Relaxed structures from a DFT study of these cases:
- a 2-atom Co cluster on monolayer 1T-PtSe2
- a single Co adatom on monolayer 1T-PtSe2
- a 3-atom Co cluster on monolayer 1T-PtSe2
- a 4-atom Co cluster on monolayer 1T-PtSe2
- a 5-atom Co cluster on monolayer 1T-PtSe2
- a 6-atom Co cluster on monolayer 1T-PtSe2

They can include metastable forms and reference structures, such as a clean host or a free molecule. Learned potentials proposed many of the starting structures, and made any amorphous part.

A slab (Co3Pt16Se32, net moment 7 μB), relaxed in r2SCAN+rVV10:
51
Lattice="14.7368 0 0 7.3684 12.7624 0 0 0 21.2" pbc="T T F"
Se 20.469 11.564 1.822
Se 11.06 8.596 1.871
Se 9.289 11.633 1.858
Se 12.895 11.678 1.904
Se 7.336 2.13 2.03
Se 3.698 2.168 2.005
Se 14.694 2.155 2.021
Se 9.213 5.304 1.99
Se 12.901 5.26 2.04
Se 16.593 5.331 2.032
Se 7.349 8.491 1.99
Se 14.765 8.5 1.997
Se 18.425 8.517 2.04
Se 16.564 11.738 2.023
Se 11.05 2.12 2.051
Se 5.529 5.31 2.064
Pt 7.442 12.714 3.213
Pt 18.535 12.689 3.151
Pt 11.056 12.753 3.243
Pt 7.308 0.002 3.342
Pt 9.179 3.177 3.333
Pt 16.572 3.192 3.337
Pt 7.39 6.39 3.349
Pt 11.057 6.415 3.264
Pt 14.739 6.382 3.343
Pt 5.564 9.571 3.334
Pt 9.228 9.566 3.254
Pt 12.896 9.578 3.263
Pt 16.565 9.595 3.344
Pt 5.509 3.18 3.394
Pt 12.879 3.175 3.43
Pt 18.424 6.393 3.376
Se 1.851 1.026 4.598
Se 9.243 7.476 4.615
Se 12.871 7.469 4.61
Se 7.428 10.634 4.603
Se 11.057 10.641 4.569
Se 14.703 10.634 4.644
Se 5.449 1.028 4.663
Se 12.964 0.979 4.724
Se 3.659 4.253 4.694
Se 14.754 4.263 4.697
Se 5.545 7.456 4.698
Se 16.568 7.466 4.677
Se 18.427 10.687 4.666
Se 7.38 4.274 4.752
Se 10.975 4.325 4.76
Se 8.851 1.176 4.955
Co 10.847 0.247 5.639
Co 9.245 3.209 6.036
Co 11.569 2.461 6.118

A slab (Co3Pt16Se32, net moment 5 μB), relaxed in r2SCAN+rVV10:
51
Lattice="14.7368 0 0 7.3684 12.7624 0 0 0 21.2" pbc="T T F"
Se 14.737 2.191 1.877
Se 12.949 5.289 1.882
Se 16.558 5.309 1.904
Se 9.19 11.808 1.93
Se 3.714 2.128 1.987
Se 7.368 2.133 2.05
Se 11.013 2.109 2.021
Se 5.519 5.325 2.006
Se 9.222 5.302 2.021
Se 7.387 8.514 2.046
Se 11.097 8.45 1.966
Se 14.742 8.536 1.99
Se 18.422 8.502 2.009
Se 12.893 11.699 2.025
Se 16.576 11.7 2.042
Se 20.257 11.709 2.012
Pt 9.245 9.613 3.237
Pt 3.672 0.018 3.323
Pt 14.732 0.079 3.271
Pt 12.898 3.192 3.262
Pt 16.573 3.203 3.25
Pt 11.118 6.332 3.285
Pt 14.743 6.373 3.254
Pt 18.369 6.353 3.302
Pt 12.896 9.556 3.33
Pt 16.575 9.565 3.349
Pt 11.054 0.004 3.361
Pt 5.516 3.198 3.355
Pt 9.217 3.189 3.374
Pt 7.38 6.378 3.352
Pt 5.53 9.577 3.355
Pt 14.73 12.761 3.365
Se 1.829 1.11 4.61
Se 12.907 1.105 4.638
Se 3.639 4.243 4.636
Se 11.104 4.234 4.647
Se 14.735 4.253 4.572
Se 12.927 7.414 4.617
Se 16.546 7.419 4.636
Se 11.013 10.62 4.637
Se 5.511 1.066 4.679
Se 9.21 1.059 4.697
Se 7.351 4.269 4.716
Se 5.454 7.394 4.715
Se 14.729 10.624 4.676
Se 18.421 10.622 4.7
Se 7.286 10.808 4.801
Se 9.338 7.202 4.864
Co 8.693 9.219 5.724
Co 7.359 7.034 6.043
Co 6.2 9.166 6.046

A slab (Co3Pt16Se32, net moment 5 μB), relaxed in r2SCAN+rVV10:
51
Lattice="14.7368 0 0 7.3684 12.7624 0 0 0 21.2" pbc="T T F"
Se 3.782 2.068 1.896
Se 12.897 11.754 1.924
Se 7.385 2.131 1.972
Se 11.031 2.112 2.025
Se 14.718 2.136 2.005
Se 5.503 5.341 2.023
Se 9.194 5.313 2.02
Se 12.858 5.297 1.995
Se 16.607 5.312 1.967
Se 7.35 8.507 2.025
Se 11.053 8.493 1.988
Se 14.761 8.545 1.951
Se 9.198 11.694 1.989
Se 16.603 11.691 2.013
Se 20.252 11.688 2.036
Se 18.409 8.495 2.058
Pt 1.905 3.157 3.242
Pt 14.726 6.394 3.229
Pt 0.001 0.002 3.333
Pt 7.37 0.005 3.291
Pt 5.542 3.179 3.287
Pt 9.197 3.18 3.35
Pt 7.355 6.381 3.348
Pt 11.039 6.386 3.345
Pt 9.213 9.571 3.321
Pt 12.915 9.598 3.263
Pt 11.06 12.758 3.286
Pt 12.893 3.199 3.37
Pt 3.675 6.356 3.368
Pt 16.564 9.579 3.355
Pt 20.256 9.566 3.368
Pt 18.418 12.758 3.361
Se 1.871 1.064 4.612
Se 5.532 1.06 4.609
Se 3.696 4.199 4.626
Se 11.073 10.64 4.615
Se 14.711 10.658 4.625
Se 9.192 1.055 4.663
Se 12.902 1.068 4.679
Se 7.348 4.245 4.663
Se 11.013 4.307 4.737
Se 14.819 4.29 4.673
Se 5.518 7.434 4.693
Se 16.513 7.419 4.727
Se 9.198 7.457 4.665
Se 12.876 7.483 4.681
Se 7.384 10.639 4.662
Se 18.412 10.633 4.695
Co 14.611 6.313 5.922
Co 12.923 4.538 6.041
Co 13.503 5.821 7.831

A slab (Co3Pt16Se32, net moment 5 μB), relaxed in r2SCAN+rVV10:
51
Lattice="14.7368 0 0 7.3684 12.7624 0 0 0 21.2" pbc="T T F"
Se 14.762 2.211 1.83
Se 9.334 5.233 1.848
Se 12.983 5.27 1.82
Se 11.049 2.096 1.935
Se 16.602 5.325 1.899
Se 3.715 2.115 1.97
Se 7.366 2.133 1.998
Se 11.003 8.535 1.998
Se 14.744 8.543 1.975
Se 20.281 11.626 2.04
Se 9.206 11.679 2.002
Se 12.892 11.704 2.002
Se 16.576 11.696 2.016
Se 5.529 5.382 2.07
Se 18.466 8.537 2.123
Se 7.325 8.502 2.193
Pt 14.758 0.067 3.22
Pt 1.851 3.207 3.232
Pt 12.92 3.18 3.206
Pt 11.119 6.341 3.191
Pt 14.748 6.375 3.226
Pt 3.68 0.005 3.319
Pt 7.364 0.007 3.331
Pt 11.061 0 3.316
Pt 5.522 3.2 3.325
Pt 9.241 3.185 3.284
Pt 7.471 6.312 3.3
Pt 12.886 9.567 3.308
Pt 18.384 6.381 3.377
Pt 9.213 9.586 3.397
Pt 16.56 9.582 3.361
Pt 20.229 9.59 3.536
Se 11.123 4.238 4.547
Se 14.741 4.255 4.539
Se 1.826 1.111 4.582
Se 5.517 1.071 4.646
Se 9.223 1.076 4.638
Se 12.928 1.1 4.573
Se 3.653 4.229 4.636
Se 12.906 7.404 4.566
Se 7.383 4.237 4.657
Se 16.496 7.428 4.65
Se 11.069 10.639 4.688
Se 14.706 10.637 4.654
Se 18.346 10.707 4.74
Se 9.358 7.14 4.845
Se 7.341 10.766 4.875
Se 5.072 7.562 5.148
Co 7.204 6.957 5.768
Co 8.643 9.071 5.889
Co 6.38 9.119 6.331

A slab (Co3Pt16Se32, net moment 5 μB), relaxed in r2SCAN+rVV10:
51
Lattice="14.7368 0 0 7.3684 12.7624 0 0 0 21.2" pbc="T T F"
Se 14.778 2.196 1.803
Se 9.216 11.838 1.84
Se 11.058 2.091 1.889
Se 3.726 2.176 1.914
Se 9.312 5.244 1.934
Se 12.893 5.348 1.862
Se 16.608 5.363 1.903
Se 7.366 2.134 1.971
Se 14.733 8.551 1.977
Se 20.291 11.606 2.007
Se 12.889 11.693 1.959
Se 16.579 11.679 1.982
Se 10.963 8.493 2.078
Se 18.464 8.536 2.127
Se 5.583 5.43 2.151
Se 7.366 8.422 2.285
Pt 3.683 0.043 3.243
Pt 14.756 0.087 3.189
Pt 12.922 3.191 3.162
Pt 16.592 3.228 3.202
Pt 14.724 6.394 3.229
Pt 9.245 3.146 3.281
Pt 5.534 3.2 3.317
Pt 11.091 6.318 3.311
Pt 12.87 9.574 3.308
Pt 9.203 9.684 3.341
Pt 14.73 12.76 3.288
Pt 18.434 12.757 3.272
Pt 18.377 6.393 3.397
Pt 16.554 9.585 3.357
Pt 7.512 6.255 3.486
Pt 20.233 9.585 3.529
Se 1.841 1.131 4.534
Se 12.923 1.107 4.534
Se 14.732 4.256 4.517
Se 9.227 1.037 4.606
Se 5.517 1.057 4.605
Se 3.655 4.226 4.63
Se 11.137 4.157 4.574
Se 12.911 7.43 4.612
Se 11.059 10.705 4.627
Se 14.698 10.652 4.635
Se 7.398 4.11 4.701
Se 16.473 7.432 4.652
Se 18.349 10.73 4.716
Se 7.408 10.79 4.729
Se 9.384 6.839 5.183
Se 5.001 7.645 5.179
Co 8.644 8.921 5.688
Co 7.113 7.103 5.831
Co 6.383 9.299 6.287

A slab (Co3Pt16Se32, net moment 5 μB), relaxed in r2SCAN+rVV10:
51
Lattice="14.7368 0 0 7.3684 12.7624 0 0 0 21.2" pbc="T T F"
Se 18.493 8.509 1.814
Se 16.706 11.627 1.841
Se 3.675 2.25 1.944
Se 5.549 5.303 1.87
Se 16.552 5.337 1.899
Se 7.417 8.51 1.904
Se 20.323 11.711 1.919
Se 11.043 2.123 1.964
Se 14.744 2.12 1.977
Se 9.244 5.293 1.98
Se 12.879 5.325 1.985
Se 14.678 8.57 2
Se 7.309 2.071 2.072
Se 11.09 8.525 2.112
Se 9.328 11.688 2.142
Se 12.817 11.741 2.26
Pt 3.696 6.403 3.173
Pt 7.373 6.367 3.234
Pt 16.662 9.542 3.198
Pt 5.563 9.564 3.205
Pt 18.455 12.739 3.248
Pt 0.013 0 3.32
Pt 9.199 3.171 3.31
Pt 12.889 3.184 3.291
Pt 16.559 3.241 3.288
Pt 5.492 3.256 3.321
Pt 14.739 6.393 3.276
Pt 14.821 12.706 3.324
Pt 11.051 6.354 3.356
Pt 9.196 9.525 3.391
Pt 3.651 0.179 3.478
Pt 12.89 9.54 3.503
Se 5.526 7.441 4.524
Se 16.627 7.444 4.545
Se 18.478 10.6 4.541
Se 9.262 1.033 4.623
Se 12.884 1.057 4.61
Se 11.049 4.213 4.638
Se 7.366 4.279 4.618
Se 14.72 4.279 4.611
Se 3.644 4.372 4.584
Se 7.33 10.621 4.629
Se 1.742 1.154 4.7
Se 12.938 7.345 4.71
Se 9.15 7.363 4.652
Se 14.885 10.594 4.71
Se 10.975 10.115 5.147
Se 5.119 1.516 5.192
Co 13.915 12.583 5.701
Co 11.584 12.197 5.832
Co 13.104 10.387 6.238

A slab (Co3Pt16Se32, net moment 5.5 μB), relaxed in r2SCAN+rVV10:
51
Lattice="14.7368 0 0 7.3684 12.7624 0 0 0 21.2" pbc="T T F"
Se 3.766 2.087 1.916
Se 12.904 11.718 1.947
Se 7.357 2.128 1.958
Se 11.034 2.114 2.026
Se 14.713 2.134 1.998
Se 5.527 5.33 2.014
Se 9.186 5.293 2.018
Se 12.866 5.307 1.971
Se 16.608 5.317 1.973
Se 7.348 8.504 2.022
Se 11.049 8.509 1.974
Se 14.76 8.548 1.965
Se 9.2 11.7 1.983
Se 16.604 11.688 2.021
Se 20.253 11.687 2.034
Se 18.403 8.496 2.063
Pt 14.725 6.387 3.228
Pt 0.002 0.003 3.328
Pt 7.374 0.003 3.3
Pt 1.894 3.166 3.262
Pt 5.536 3.184 3.301
Pt 9.19 3.168 3.349
Pt 12.887 3.203 3.349
Pt 11.042 6.393 3.319
Pt 9.209 9.575 3.314
Pt 12.907 9.592 3.285
Pt 11.066 12.759 3.284
Pt 3.683 6.354 3.365
Pt 7.361 6.377 3.351
Pt 16.561 9.584 3.366
Pt 20.256 9.565 3.368
Pt 18.419 12.757 3.362
Se 1.871 1.066 4.611
Se 5.533 1.058 4.616
Se 3.701 4.207 4.641
Se 14.788 4.284 4.647
Se 11.062 10.642 4.62
Se 14.708 10.653 4.649
Se 9.192 1.055 4.667
Se 12.903 1.074 4.673
Se 7.349 4.24 4.667
Se 11.048 4.32 4.73
Se 5.523 7.431 4.691
Se 16.523 7.427 4.738
Se 9.211 7.456 4.651
Se 12.891 7.479 4.657
Se 7.383 10.64 4.66
Se 18.414 10.633 4.699
Co 14.631 6.362 5.95
Co 12.957 4.564 6.103
Co 13.66 5.769 7.921

A slab (Co3Pt16Se32, net moment 3 μB), relaxed in r2SCAN+rVV10:
51
Lattice="14.7368 0 0 7.3684 12.7624 0 0 0 21.2" pbc="T T F"
Se 15.435 8.93 1.175
Pt 14.492 6.77 1.742
Pt 13.092 9.194 1.746
Se 16.556 5.293 1.917
Se 12.867 11.712 1.904
Se 3.658 2.112 2.006
Se 7.365 2.115 2.036
Se 12.69 5.212 2.004
Se 5.503 5.324 2.043
Se 10.855 8.382 2.002
Se 18.542 8.531 2.02
Se 16.671 11.799 2.019
Se 11.071 2.146 2.117
Se 14.697 2.106 2.117
Se 9.205 5.319 2.116
Se 7.385 8.51 2.113
Se 9.174 11.67 2.113
Se 20.291 11.713 2.142
Pt 5.501 3.177 3.347
Pt 18.368 6.4 3.326
Pt 16.727 9.662 3.269
Pt 14.732 12.721 3.317
Pt 11.076 0.027 3.448
Pt 9.188 3.177 3.411
Pt 16.55 3.184 3.376
Pt 7.34 6.367 3.412
Pt 5.557 9.575 3.446
Pt 11.041 12.733 3.367
Pt 0.008 0 3.474
Pt 12.897 3.177 3.485
Pt 11.028 6.361 3.477
Pt 9.195 9.573 3.476
Co 14.546 8.439 3.623
Co 14.711 6.102 4.245
Co 12.671 9.643 4.29
Se 5.532 1.025 4.64
Se 3.653 4.275 4.647
Se 9.164 1.044 4.714
Se 1.894 1.084 4.72
Se 7.321 4.226 4.709
Se 5.479 7.413 4.717
Se 12.896 1.048 4.82
Se 11.022 4.224 4.79
Se 9.169 7.43 4.787
Se 16.621 7.527 4.762
Se 7.355 10.636 4.815
Se 14.864 10.671 4.78
Se 18.45 10.65 4.776
Se 14.77 3.931 4.973
Se 10.792 10.81 4.961
Se 12.785 7.334 5.055

A slab (Co3Pt16Se32, net moment 5 μB), relaxed in PBEsol:
51
Lattice="14.8016 0 0 7.4008 12.8186 0 0 0 21.2933" pbc="T T F"
Se 14.818 2.14 1.949
Se 3.672 2.244 1.939
Se 5.516 5.297 1.932
Se 9.21 5.266 1.93
Se 16.61 5.412 1.927
Se 7.454 8.538 1.935
Se 11.024 8.468 1.947
Se 18.49 8.592 1.931
Se 20.43 11.751 1.933
Se 11.095 2.117 1.957
Se 12.938 5.353 1.951
Se 16.745 11.729 1.964
Se 7.318 1.953 2.148
Se 14.687 8.707 2.14
Se 9.453 11.77 2.145
Se 12.958 11.752 2.38
Pt 12.952 3.204 3.235
Pt 16.623 3.274 3.244
Pt 11.055 6.349 3.248
Pt 7.374 6.366 3.213
Pt 18.48 6.449 3.213
Pt 5.598 9.612 3.217
Pt 0.06 0.004 3.262
Pt 5.49 3.189 3.32
Pt 9.226 3.15 3.269
Pt 14.768 6.458 3.262
Pt 9.291 9.569 3.326
Pt 16.671 9.666 3.322
Pt 18.574 12.808 3.257
Pt 3.706 0.215 3.443
Pt 12.773 9.511 3.449
Pt 14.975 12.719 3.477
Se 13.005 1.075 4.537
Se 11.084 4.226 4.537
Se 14.771 4.313 4.534
Se 3.651 4.364 4.543
Se 9.193 7.387 4.545
Se 5.551 7.475 4.511
Se 9.399 1.084 4.643
Se 1.77 1.188 4.626
Se 7.38 4.252 4.555
Se 12.889 7.344 4.629
Se 16.646 7.499 4.553
Se 7.425 10.678 4.557
Se 18.606 10.674 4.55
Se 5.084 1.523 5.406
Se 10.949 10.065 5.366
Se 15.417 10.865 5.371
Co 13.237 10.457 5.599
Co 11.688 12.162 5.597
Co 13.91 12.639 5.624

A slab (Co3Pt16Se32, net moment 5 μB), relaxed in rev-vdW-DF2:
51
Lattice="14.8747 0 0 7.4374 12.8819 0 0 0 21.3984" pbc="T T F"
Se 11.146 2.128 1.948
Se 14.89 2.148 1.937
Se 3.693 2.277 1.909
Se 5.543 5.322 1.913
Se 9.251 5.284 1.916
Se 13.001 5.375 1.939
Se 16.687 5.44 1.911
Se 11.066 8.5 1.921
Se 7.498 8.579 1.917
Se 18.583 8.635 1.909
Se 16.834 11.781 1.945
Se 20.534 11.809 1.918
Se 7.349 1.965 2.145
Se 14.761 8.741 2.125
Se 9.495 11.822 2.128
Se 13.031 11.805 2.339
Pt 7.409 6.394 3.23
Pt 18.568 6.483 3.225
Pt 5.631 9.658 3.23
Pt 0.064 0.002 3.281
Pt 5.51 3.205 3.346
Pt 9.269 3.165 3.295
Pt 13.015 3.217 3.256
Pt 16.705 3.291 3.257
Pt 11.107 6.377 3.262
Pt 14.838 6.487 3.282
Pt 9.344 9.615 3.348
Pt 16.756 9.711 3.339
Pt 18.666 12.87 3.274
Pt 3.733 0.219 3.418
Pt 12.835 9.557 3.442
Pt 15.047 12.778 3.487
Se 13.071 1.076 4.587
Se 11.139 4.248 4.589
Se 7.41 4.276 4.609
Se 14.845 4.331 4.585
Se 3.66 4.396 4.588
Se 9.236 7.417 4.59
Se 5.576 7.512 4.555
Se 16.728 7.535 4.602
Se 7.463 10.727 4.607
Se 18.706 10.721 4.591
Se 9.442 1.085 4.69
Se 1.797 1.188 4.662
Se 12.946 7.385 4.672
Se 10.973 10.151 5.441
Se 15.492 10.901 5.43
Se 5.149 1.578 5.533
Co 13.277 10.532 5.596
Co 11.736 12.28 5.615
Co 14 12.727 5.668

A slab (Co3Pt16Se32, net moment 5 μB), relaxed in PBEsol:
51
Lattice="14.8016 0 0 7.4008 12.8186 0 0 0 21.2933" pbc="T T F"
Se 3.786 2.094 1.953
Se 7.423 2.136 2.028
Se 14.792 2.131 2.027
Se 12.891 5.313 1.979
Se 16.714 5.319 1.963
Se 11.096 8.549 2.03
Se 14.819 8.648 1.962
Se 9.231 11.748 2.04
Se 12.97 11.791 1.981
Se 11.049 2.107 2.066
Se 9.232 5.328 2.081
Se 5.536 5.367 2.078
Se 7.374 8.546 2.085
Se 18.478 8.533 2.127
Se 16.682 11.736 2.09
Se 20.336 11.745 2.107
Pt 14.801 6.417 3.134
Pt 1.91 3.171 3.25
Pt 7.407 0.005 3.324
Pt 5.569 3.196 3.311
Pt 12.946 3.208 3.327
Pt 11.094 6.413 3.349
Pt 9.247 9.617 3.343
Pt 12.963 9.647 3.289
Pt 11.116 12.813 3.294
Pt 0.004 0.007 3.361
Pt 9.237 3.19 3.38
Pt 7.389 6.409 3.379
Pt 18.48 6.383 3.396
Pt 16.626 9.617 3.398
Pt 20.339 9.609 3.404
Pt 18.495 12.816 3.407
Se 1.885 1.074 4.599
Se 5.552 1.065 4.6
Se 3.71 4.218 4.615
Se 14.927 4.301 4.616
Se 12.988 7.494 4.591
Se 11.114 10.689 4.609
Se 14.768 10.703 4.636
Se 9.228 1.062 4.676
Se 12.963 1.109 4.673
Se 7.384 4.265 4.665
Se 11.106 4.33 4.717
Se 16.514 7.41 4.67
Se 5.535 7.464 4.693
Se 9.248 7.492 4.654
Se 7.412 10.689 4.663
Se 18.489 10.673 4.712
Co 14.54 6.256 5.728
Co 13.075 4.167 5.864
Co 13.612 5.451 7.481

A slab (Co3Pt16Se32, net moment 5 μB), relaxed in rev-vdW-DF2:
51
Lattice="14.8747 0 0 7.4374 12.8819 0 0 0 21.3984" pbc="T T F"
Se 3.801 2.105 1.935
Se 7.456 2.146 2.003
Se 11.108 2.12 2.048
Se 14.863 2.146 2.021
Se 12.97 5.341 1.991
Se 16.779 5.348 1.967
Se 11.152 8.59 2.015
Se 14.89 8.679 1.957
Se 9.278 11.807 2.022
Se 13.032 11.848 1.962
Se 5.566 5.391 2.055
Se 9.28 5.355 2.059
Se 7.415 8.588 2.063
Se 18.57 8.578 2.1
Se 16.762 11.794 2.065
Se 20.439 11.804 2.083
Pt 14.874 6.45 3.194
Pt 7.443 0.005 3.333
Pt 1.917 3.187 3.275
Pt 5.595 3.211 3.323
Pt 13.026 9.695 3.305
Pt 11.171 12.878 3.309
Pt 0.004 0.005 3.374
Pt 9.279 3.205 3.386
Pt 13.012 3.224 3.36
Pt 7.427 6.441 3.389
Pt 11.148 6.446 3.368
Pt 18.575 6.416 3.401
Pt 9.294 9.665 3.357
Pt 16.711 9.666 3.408
Pt 20.441 9.656 3.41
Pt 18.587 12.879 3.413
Se 1.894 1.075 4.648
Se 5.581 1.07 4.643
Se 9.274 1.067 4.714
Se 13.024 1.103 4.723
Se 3.731 4.244 4.66
Se 7.42 4.285 4.705
Se 15.002 4.301 4.701
Se 5.563 7.502 4.732
Se 9.292 7.529 4.7
Se 13.037 7.543 4.659
Se 16.62 7.458 4.726
Se 7.448 10.74 4.705
Se 11.169 10.743 4.655
Se 18.583 10.727 4.749
Se 14.843 10.759 4.679
Se 11.145 4.349 4.768
Co 14.593 6.277 5.825
Co 13.121 4.168 5.96
Co 13.685 5.448 7.604

A slab (Co4Pt16Se32, net moment 8 μB), relaxed in r2SCAN+rVV10:
52
Lattice="14.7368 0 0 7.3684 12.7624 0 0 0 21.2" pbc="T T F"
Se 7.344 2.176 1.905
Se 5.449 5.304 1.912
Se 9.155 5.318 1.9
Se 7.239 8.45 1.893
Se 3.635 2.138 1.976
Se 11.058 2.11 1.952
Se 14.752 2.084 2.017
Se 12.906 5.301 1.952
Se 16.605 5.278 1.98
Se 14.695 8.519 2.011
Se 18.38 8.491 1.999
Se 16.588 11.679 1.979
Se 20.292 11.691 2.004
Se 11.066 8.58 2.093
Se 9.275 11.652 2.138
Se 12.881 11.699 2.057
Pt 9.198 3.203 3.244
Pt 7.299 6.362 3.243
Pt 7.381 0.049 3.281
Pt 5.507 3.207 3.264
Pt 12.891 3.17 3.292
Pt 16.568 3.177 3.344
Pt 11.045 6.35 3.263
Pt 3.676 6.361 3.323
Pt 14.714 6.359 3.3
Pt 16.584 9.565 3.337
Pt 20.244 9.553 3.308
Pt 18.43 12.758 3.301
Pt 3.72 0.04 3.408
Pt 9.143 9.495 3.352
Pt 12.928 9.614 3.42
Pt 7.385 12.738 3.371
Se 5.587 1.149 4.638
Se 9.223 1.102 4.595
Se 12.882 1.06 4.643
Se 3.69 4.244 4.646
Se 11.035 4.234 4.584
Se 14.715 4.244 4.641
Se 7.354 4.254 4.577
Se 5.511 7.426 4.628
Se 18.43 10.639 4.649
Se 1.84 1.074 4.705
Se 9.216 7.315 4.662
Se 12.853 7.42 4.656
Se 16.482 7.466 4.713
Se 7.346 10.58 4.669
Se 14.841 10.731 4.688
Se 11.484 10.892 5.114
Co 10.268 9.08 5.69
Co 14.635 8.219 6.344
Co 13.383 10.18 6.477
Co 12.211 8.236 6.826

A slab (Co4Pt16Se32, net moment 8 μB), relaxed in r2SCAN+rVV10:
52
Lattice="14.7368 0 0 7.3684 12.7624 0 0 0 21.2" pbc="T T F"
Se 7.593 2 1.791
Se 14.567 2.031 1.832
Se 3.678 2.131 1.914
Se 16.613 11.646 1.869
Se 9.212 11.669 1.939
Se 12.891 11.667 1.941
Se 20.23 11.66 1.865
Se 11.061 2.152 1.967
Se 9.176 5.297 2.037
Se 14.722 8.447 2.017
Se 18.414 8.443 1.979
Se 7.378 8.454 1.999
Se 11.052 8.467 1.995
Se 12.934 5.301 2.051
Se 5.403 5.357 2.159
Se 16.678 5.367 2.169
Pt 5.57 3.127 3.122
Pt 16.54 3.14 3.157
Pt 14.794 12.714 3.216
Pt 18.421 12.735 3.213
Pt 22.043 12.714 3.215
Pt 9.211 3.148 3.315
Pt 12.905 3.15 3.325
Pt 11.051 6.354 3.342
Pt 5.528 9.564 3.261
Pt 9.21 9.55 3.302
Pt 12.891 9.551 3.309
Pt 16.577 9.555 3.273
Pt 11.05 12.757 3.263
Pt 7.341 6.377 3.383
Pt 14.757 6.38 3.413
Pt 18.417 6.47 3.596
Se 9.233 0.999 4.577
Se 12.869 1 4.584
Se 1.775 1.053 4.575
Se 5.602 1.05 4.561
Se 7.293 4.186 4.647
Se 7.356 10.633 4.591
Se 11.049 10.636 4.619
Se 14.747 10.632 4.598
Se 18.422 10.636 4.561
Se 11.055 4.224 4.676
Se 14.807 4.195 4.693
Se 9.223 7.441 4.66
Se 12.869 7.447 4.675
Se 5.598 7.564 4.732
Se 16.501 7.568 4.764
Co 2.349 3.285 5.583
Co 5.046 3.275 5.562
Co 3.695 1.31 5.945
Se 3.687 5.188 5.884
Co 3.709 3.201 7.419

A slab (Co4Pt16Se32, net moment 6 μB), relaxed in r2SCAN+rVV10:
52
Lattice="14.7368 0 0 7.3684 12.7624 0 0 0 21.2" pbc="T T F"
Se 7.519 2.042 1.836
Se 14.574 2.036 1.831
Se 16.611 11.64 1.867
Se 9.203 11.666 1.946
Se 12.897 11.67 1.947
Se 20.224 11.653 1.861
Se 3.679 2.143 1.953
Se 11.055 2.144 1.954
Se 9.183 5.304 2.032
Se 12.931 5.304 2.039
Se 7.386 8.455 2.011
Se 11.054 8.479 2.008
Se 14.72 8.453 2.018
Se 18.41 8.473 1.958
Se 5.437 5.355 2.146
Se 16.673 5.348 2.162
Pt 16.531 3.142 3.211
Pt 5.566 3.151 3.201
Pt 14.802 12.714 3.212
Pt 18.419 12.731 3.213
Pt 22.044 12.716 3.214
Pt 9.212 3.154 3.307
Pt 12.893 3.154 3.312
Pt 11.055 6.358 3.339
Pt 5.529 9.566 3.264
Pt 9.208 9.555 3.317
Pt 12.897 9.556 3.319
Pt 16.573 9.561 3.278
Pt 11.051 12.748 3.272
Pt 7.355 6.377 3.39
Pt 14.756 6.374 3.402
Pt 18.427 6.455 3.552
Se 9.236 1.007 4.577
Se 12.867 1.004 4.576
Se 1.767 1.056 4.591
Se 5.592 1.064 4.562
Se 7.353 10.639 4.599
Se 11.052 10.64 4.639
Se 14.752 10.64 4.606
Se 18.423 10.634 4.566
Se 7.318 4.184 4.66
Se 11.051 4.225 4.664
Se 14.781 4.185 4.669
Se 9.232 7.441 4.672
Se 12.876 7.443 4.676
Se 5.592 7.555 4.723
Se 16.523 7.551 4.735
Co 2.508 3.163 5.641
Co 4.881 3.122 5.665
Se 3.713 5.083 5.742
Co 3.703 1.027 5.942
Co 3.666 2.623 7.612

A slab (Co4Pt16Se32, net moment 6 μB), relaxed in r2SCAN+rVV10:
52
Lattice="14.7368 0 0 7.3684 12.7624 0 0 0 21.2" pbc="T T F"
Se 3.712 2.143 1.903
Se 16.563 5.449 1.943
Se 18.41 8.563 1.937
Se 12.992 11.625 1.948
Se 16.62 11.663 1.937
Se 20.223 11.676 1.923
Se 7.387 2.125 2.002
Se 14.685 2.09 1.955
Se 11.06 2.155 2.02
Se 5.534 5.335 2.003
Se 7.397 8.501 2.021
Se 9.154 11.671 1.956
Se 9.23 5.329 2.052
Se 12.914 5.322 2.083
Se 11.065 8.523 2.084
Se 14.708 8.491 2.058
Pt 3.68 0.005 3.171
Pt 1.845 3.188 3.164
Pt 5.523 3.188 3.324
Pt 18.423 6.438 3.289
Pt 16.586 9.576 3.309
Pt 20.257 9.575 3.286
Pt 14.786 12.736 3.29
Pt 22.048 12.729 3.281
Pt 18.42 12.755 3.286
Pt 9.217 3.19 3.354
Pt 12.903 3.169 3.368
Pt 7.371 6.387 3.355
Pt 11.063 6.387 3.397
Pt 14.755 6.401 3.396
Pt 9.196 9.589 3.37
Pt 12.921 9.578 3.395
Se 5.516 0.992 4.65
Se 9.222 1.044 4.643
Se 12.875 1.03 4.648
Se 3.617 4.282 4.647
Se 5.516 7.465 4.643
Se 7.329 10.634 4.649
Se 18.428 10.639 4.61
Se 1.702 0.974 4.733
Se 7.356 4.247 4.673
Se 11.06 4.243 4.702
Se 14.821 4.191 4.69
Se 12.899 7.448 4.747
Se 9.205 7.456 4.703
Se 16.613 7.476 4.668
Se 14.781 10.65 4.668
Se 11.041 10.738 4.694
Co 3.598 0.219 5.848
Co 1.989 3 5.837
Co 4.364 2.521 6.047
Co 2.853 1.649 7.508
